Relaxed structures: amorphous Si40B36Al24 oxide

A learned potential made each cell by melting and quenching, and DFT then relaxed it at 0 K.

A cell of the glass, with its volume free (Al9B13O63Si15), relaxed in r2SCAN+rVV10:
100
Lattice="11.1036 0 0 0 11.1036 0 0 0 11.1036" pbc="T T T"
O 5.218 2.993 0.01
O 2.247 7.296 0.038
O 2.256 3.276 0.125
O 10.278 10.108 0.112
O 0.698 1.117 0.225
O 10.647 6.683 0.521
O 5.529 10.445 0.589
Al 3.831 3.587 0.787
O 5.507 7.196 0.761
O 7.366 3.599 0.897
O 10.809 3.557 1.006
Al 1.044 6.999 1.273
O 4.218 5.273 1.424
Al 5.009 8.751 1.368
B 9.853 9.989 1.41
B 5.312 6.172 1.577
O 7.478 1.125 1.798
O 8.907 9.095 1.778
Al 6.197 0.018 2.1
Al 0.811 0.689 2.064
O 2.116 10.738 2.126
Si 7.545 2.675 2.229
O 1.68 5.566 2.324
O 1.117 8.289 2.43
O 10.389 10.882 2.36
O 3.735 8.687 2.509
O 6.389 9.332 2.492
O 3.693 3.19 2.591
Si 10.554 3.306 2.608
O 6.106 6.038 2.713
O 4.92 0.818 2.928
O 0.565 2.166 2.879
O 8.989 3.038 2.862
Si 2.295 9.304 2.885
Al 3.291 4.951 2.993
Si 7.895 9.076 3.079
O 6.306 3.037 3.25
Si 4.846 2.309 3.471
O 10.93 4.604 3.539
B 1.07 5.107 3.52
O 8.119 10.413 3.929
B 5.724 5.836 4.004
O 8.122 7.755 3.971
Al 9.772 10.838 4.109
O 4.4 5.512 4.241
O 2.051 4.992 4.481
O 2.156 9.627 4.486
O 10.079 1.235 4.833
O 10.631 9.559 4.867
O 4.385 2.455 4.995
O 6.558 6.007 5.063
Si 7.408 7.362 5.37
Si 0.954 9.702 5.567
O 6.371 8.566 5.745
Al 3.224 5.616 5.771
B 9.566 1.765 5.942
O 8.237 2.142 5.916
O 3.581 7.306 6.136
O 0.973 11.099 6.392
Si 4.692 3.037 6.488
B 7.606 3.057 6.684
O 6.272 3.209 6.687
O 3.917 4.392 6.726
O 8.353 7.153 6.672
O 1.212 8.575 6.696
B 6.008 8.979 6.992
O 10.313 1.867 7.106
O 1.784 6.082 7.114
O 5.005 9.91 7.089
Si 2.42 7.652 7.181
O 8.374 3.868 7.489
Si 0.488 0.977 7.554
O 4.215 1.921 7.559
B 3.062 1.268 7.851
O 1.828 1.854 7.895
O 0.16 4.528 7.86
B 0.742 5.769 7.969
O 6.629 8.5 8.127
O 3.202 11.034 8.137
Si 7.827 7.393 8.222
B 4.49 10.546 8.159
O 2.918 8.1 8.649
O 7.181 5.967 8.713
O 11.085 0.211 8.916
Si 7.939 4.566 8.866
O 0.393 6.651 8.906
B 10.608 4.095 8.962
O 8.967 7.729 9.277
O 5.203 10.734 9.33
O 9.499 4.871 9.49
O -0.001 3.048 9.662
O 7.028 3.556 9.696
Al 10.149 6.699 10.014
Si 2.597 8.495 10.182
O 1.582 9.77 10.299
Si 0.369 10.804 10.371
B 4.91 10.197 10.51
O 4.032 9.133 10.74
B 6.511 3.37 10.953
Si 0.725 2.833 11.087

A cell of the glass, with its volume free (Al9B13O61Si14), relaxed in r2SCAN+rVV10:
97
Lattice="10.9735 0 0 0 10.9735 0 0 0 10.9735" pbc="T T T"
B 5.324 4.103 0.028
O 3.95 4.738 0.016
O 6.983 7.414 0.068
O 2.574 1.642 0.159
O 2.769 6.608 0.628
O 6.244 4.742 0.725
Al 8.607 10.774 0.85
O 10.254 2.848 1.034
B 6.774 8.395 1.007
O 7.6 9.45 1.095
O 1.132 4.353 1.24
Al 2.742 5.035 1.401
Al 2.492 0.921 1.662
O 8.199 1.008 1.931
O 5.696 8.203 1.871
O 2.062 10.272 1.919
Si 0.341 3.175 2.196
Al 7.154 5.041 2.188
O 8.634 6.031 2.429
O 1.37 1.924 2.611
O 3.771 1.388 2.839
O 7.611 3.496 2.759
O 3.489 4.611 2.854
O 3.229 8.492 2.937
B 2.166 9.366 2.905
Si 4.792 8.841 3.034
Si 7.624 1.963 3.083
O 5.104 10.4 3.121
B 5.005 0.783 3.191
O 6.085 5.835 3.356
O 6.081 1.532 3.495
O 10.92 3.793 3.598
Si 8.963 6.802 3.779
O 10.258 7.773 3.76
O 1.276 9.352 3.954
Al 2.405 1.644 4.152
O 7.711 7.764 4.217
O 8.627 1.763 4.383
Si 3.249 4.602 4.415
Si 6.361 6.919 4.467
O 5.155 8.1 4.525
O 2.336 3.303 4.799
O 2.309 5.869 4.822
Si 0.216 8.546 4.843
O 3.302 0.523 5.109
O 9.063 5.823 5.123
O 0.779 1.477 5.196
Al 0.496 3.306 5.188
O 4.552 4.441 5.319
B 1.204 6.119 5.544
B 8.73 2.256 5.618
O 0.776 7.361 5.82
O 9.676 3.313 5.89
O 10.483 9.577 5.859
O 0.394 5.026 5.971
O 6.342 6.263 5.953
B 2.885 10.764 6.168
Si 9.688 4.943 6.278
Al 4.534 8.394 6.349
O 6.874 3.714 6.369
Si 5.714 4.831 6.365
O 3.288 9.538 6.435
B 1.211 1.418 6.51
O 8.01 1.747 6.66
O 3.77 6.929 6.857
O 1.93 0.411 7.022
B 6.867 2.44 6.956
O 1.067 2.705 7.081
O 5.98 8.886 7.083
O 8.244 9.502 7.12
Si 9.795 9.83 7.3
O 5.866 1.955 7.678
O 9.405 5.161 7.81
B 7.112 9.034 7.756
O 10.147 0.365 7.94
O 2.486 4.855 7.947
O 5.087 4.901 7.861
Si 3.781 5.872 8.025
Si 1.822 3.447 8.369
O 10.519 9.116 8.626
O 2.986 2.336 8.732
Al 4.864 1.941 9.043
B 9.044 5.649 9.094
O 8.06 6.59 9.052
O 7.181 8.761 9.121
Si 10.741 10.61 9.334
O 4.15 0.365 9.449
O 0.786 3.543 9.534
O 3.873 6.631 9.451
O 1.315 0.056 9.563
Si 2.667 0.916 9.713
B 7.432 7.585 9.76
O 9.645 5.188 10.198
O 5.408 2.957 10.311
B 3.579 6.122 10.659
O 9.851 10.821 10.657
Al 10.779 4.059 10.84

A cell of the glass, with its volume free (Al8B14O63Si15), relaxed in r2SCAN+rVV10:
100
Lattice="11.2231 0 0 0 11.2231 0 0 0 11.2231" pbc="T T T"
O 5.314 4.087 0.009
Al 1.62 4.4 0.039
B 5.239 2.772 0.176
O 5.54 6.844 0.176
Al 7.341 7.266 0.194
Al 2.683 9.707 0.175
B 6.356 0.743 0.345
O 5.188 0.054 0.549
O 2.824 0.168 0.541
O 3.997 8.594 0.462
B 3.999 0.789 0.632
O 1.302 8.71 0.553
O 4.12 2.163 0.731
O 7.528 0.203 0.756
O 7.495 8.827 0.841
O 2.899 5.419 0.876
O 9.904 1.742 1.031
O 0.389 3.819 1.093
Al 4.951 5.364 1.058
O 8.418 6.259 1.061
Si 10.375 0.221 1.221
Si 7.745 10.128 1.69
Si 10.426 3.058 1.87
O 0.504 0.256 2.107
O 9.06 3.916 2.083
B 2.88 6.127 2.076
Si 1.272 8.374 2.129
O 6.415 5.168 2.209
Si 8.117 5.224 2.222
O 9.334 10.472 2.169
O 1.855 6.871 2.496
O 4.142 5.965 2.673
O 2.435 9.417 2.669
O 11.139 8.596 2.899
O 7.084 10.127 3.152
O 11.021 2.469 3.291
O 4.554 9.956 3.452
Si 0.454 1 3.596
Al 5.698 6.109 3.63
B 3.381 9.313 3.626
Al 10.157 9.777 3.692
O 8.285 5.715 3.763
O 6 7.776 3.773
Si 5.962 9.349 4.028
O 1.931 1.156 4.263
O 10.763 11.221 4.446
O 3.144 8.582 4.787
B 7.657 5.119 4.867
O 9.405 8.802 4.909
O 6.308 5.179 4.977
B 2.605 0.674 5.349
O 6.081 9.786 5.57
O 10.382 6.403 5.744
O 8.489 4.52 5.785
Si 10.408 8.013 5.843
O 0.713 8.548 5.844
O 3.663 1.396 5.852
Si 2.215 9.1 6.004
O 2.247 10.722 5.98
Si 9.614 5.295 6.637
B 6.116 9.299 6.845
Si 3.899 2.038 7.312
O 7.051 8.447 7.26
O 9.971 8.355 7.437
O 2.797 8.541 7.416
O 2.787 3.207 7.509
O 10.548 4.371 7.526
O 5.368 2.713 7.568
O 8.682 6.188 7.737
O 5.103 9.734 7.713
B 5.621 3.947 8.156
Al 8.298 8.061 8.337
O 6.882 4.392 8.392
O 2.239 5.685 8.39
B 11.047 8.216 8.377
O 3.665 0.885 8.452
O 4.603 4.76 8.549
O 0.332 6.996 8.463
Si 3.904 9.024 8.495
Si 3.055 4.302 8.685
O 10.279 0.426 8.766
B 2.655 0.195 9.027
Si 7.963 5.384 9.022
B 1.06 5.981 8.957
O 1.383 0.555 9.141
B 0.152 1.212 9.109
O 0.135 9.254 9.145
Al 10.526 4.004 9.236
O 8.757 9.399 9.4
O 0.025 2.48 9.482
O 4.46 7.851 9.472
O 3.047 10.087 9.501
Si 10.101 10.249 9.571
O 7.62 6.886 9.69
O 9.009 4.543 9.861
O 0.521 5.203 9.987
O 2.67 3.682 10.098
B 4.633 7.803 10.845
O 6.339 2.004 11.055
O 10.445 10.621 11.101

A cell of the glass, with its volume free (Al9B13O63Si15), relaxed in r2SCAN+rVV10:
100
Lattice="10.7938 0 0 0 10.7938 0 0 0 10.7938" pbc="T T T"
O 2.714 2.635 0.1
Si 1.099 5.536 0.081
B 7.178 5.515 0.124
O 7.39 6.956 0.217
O 5.331 2.656 0.301
O 5.862 5.017 0.265
O 1.169 7.106 0.52
Al 2.042 10.74 0.474
B 10.21 1.424 0.565
Si 8.295 10.377 0.565
O 3.697 0.406 0.714
O 10.101 2.725 0.806
B 5.178 3.963 0.763
O 0.495 0.653 1.058
O 7.077 0.291 1.343
O 1.64 4.691 1.326
O 7.931 5.024 1.399
O 3.672 7.608 1.351
Si 2.698 3.486 1.493
Al 9.49 4.211 1.457
O 4.137 4.204 1.643
Si 2.113 7.827 1.607
O 1.685 9.409 1.698
O 9.308 9.731 1.774
O 5.609 9.331 1.856
B 6.014 10.608 2.092
Si 4.87 8.02 2.42
Al 0.269 10.246 2.521
O 5.905 6.852 2.625
O 2.26 2.511 2.679
Al 7.388 6.045 2.787
O 10.435 5.12 2.859
O 5.496 0.629 3.048
O 8.817 7.172 2.982
O 1.682 7.214 3.108
Si 8.931 8.799 3.137
O 9.102 3.339 3.214
O 6.265 2.965 3.335
B 6.232 1.647 3.62
B 10.292 3.923 3.617
Al 10.661 6.797 3.613
O 10.516 8.764 3.566
O 0.551 0.697 3.679
O 3.979 8.405 3.743
O 7.826 9.543 3.928
Si 1.393 2.027 3.964
O 0.45 3.326 4.342
Al 7.697 3.261 4.382
O 7.393 5.213 4.393
Si 2.721 7.679 4.433
O 7.153 1.353 4.637
O 3.169 6.258 4.967
O 2.444 1.778 5.162
O 0.071 6.295 5.25
O 1.879 8.737 5.259
Al 7.577 10.558 5.348
O 3.283 3.976 5.366
O 6.215 7.382 5.422
B 3.321 2.649 5.72
B 2.97 5.213 5.812
Si 7.163 6.131 5.792
O 8.55 3.296 5.897
O 9.053 0.045 6.164
O 8.549 6.842 6.203
B 5.814 8.463 6.221
O 6.342 9.687 6.177
B 10.195 0.624 6.538
O 4.264 2.164 6.567
Si 10.113 6.806 6.599
Si 1.082 9.236 6.602
O 0.62 10.768 6.553
B 9.29 2.901 6.935
O 10.581 8.326 6.858
O 10.247 1.942 6.98
O 6.639 5.212 6.989
O 2.489 5.468 7.061
O 4.779 8.162 7.087
O 2.181 8.963 7.737
O 10.287 5.994 7.976
Si 4.729 2.53 8.067
O 9.003 3.598 8.142
O 6.305 2.696 8.193
Al 7.225 4.117 8.188
O 3.981 3.902 8.549
Si 3.133 5.26 8.523
Si 4.69 7.939 8.673
O 4.066 6.476 8.971
B 2.534 9.444 8.958
O 4.217 1.367 9.081
Al 9.525 4.997 9.12
O 6.182 8.027 9.259
O 3.758 9.026 9.444
O 1.863 5.194 9.53
O 7.811 5.018 9.664
O 1.705 10.208 9.688
B 7.11 8.03 10.239
O 7.86 9.188 10.408
O 9.222 0.711 10.696
Si 4.072 1.71 10.653
O 10.301 5.134 10.725
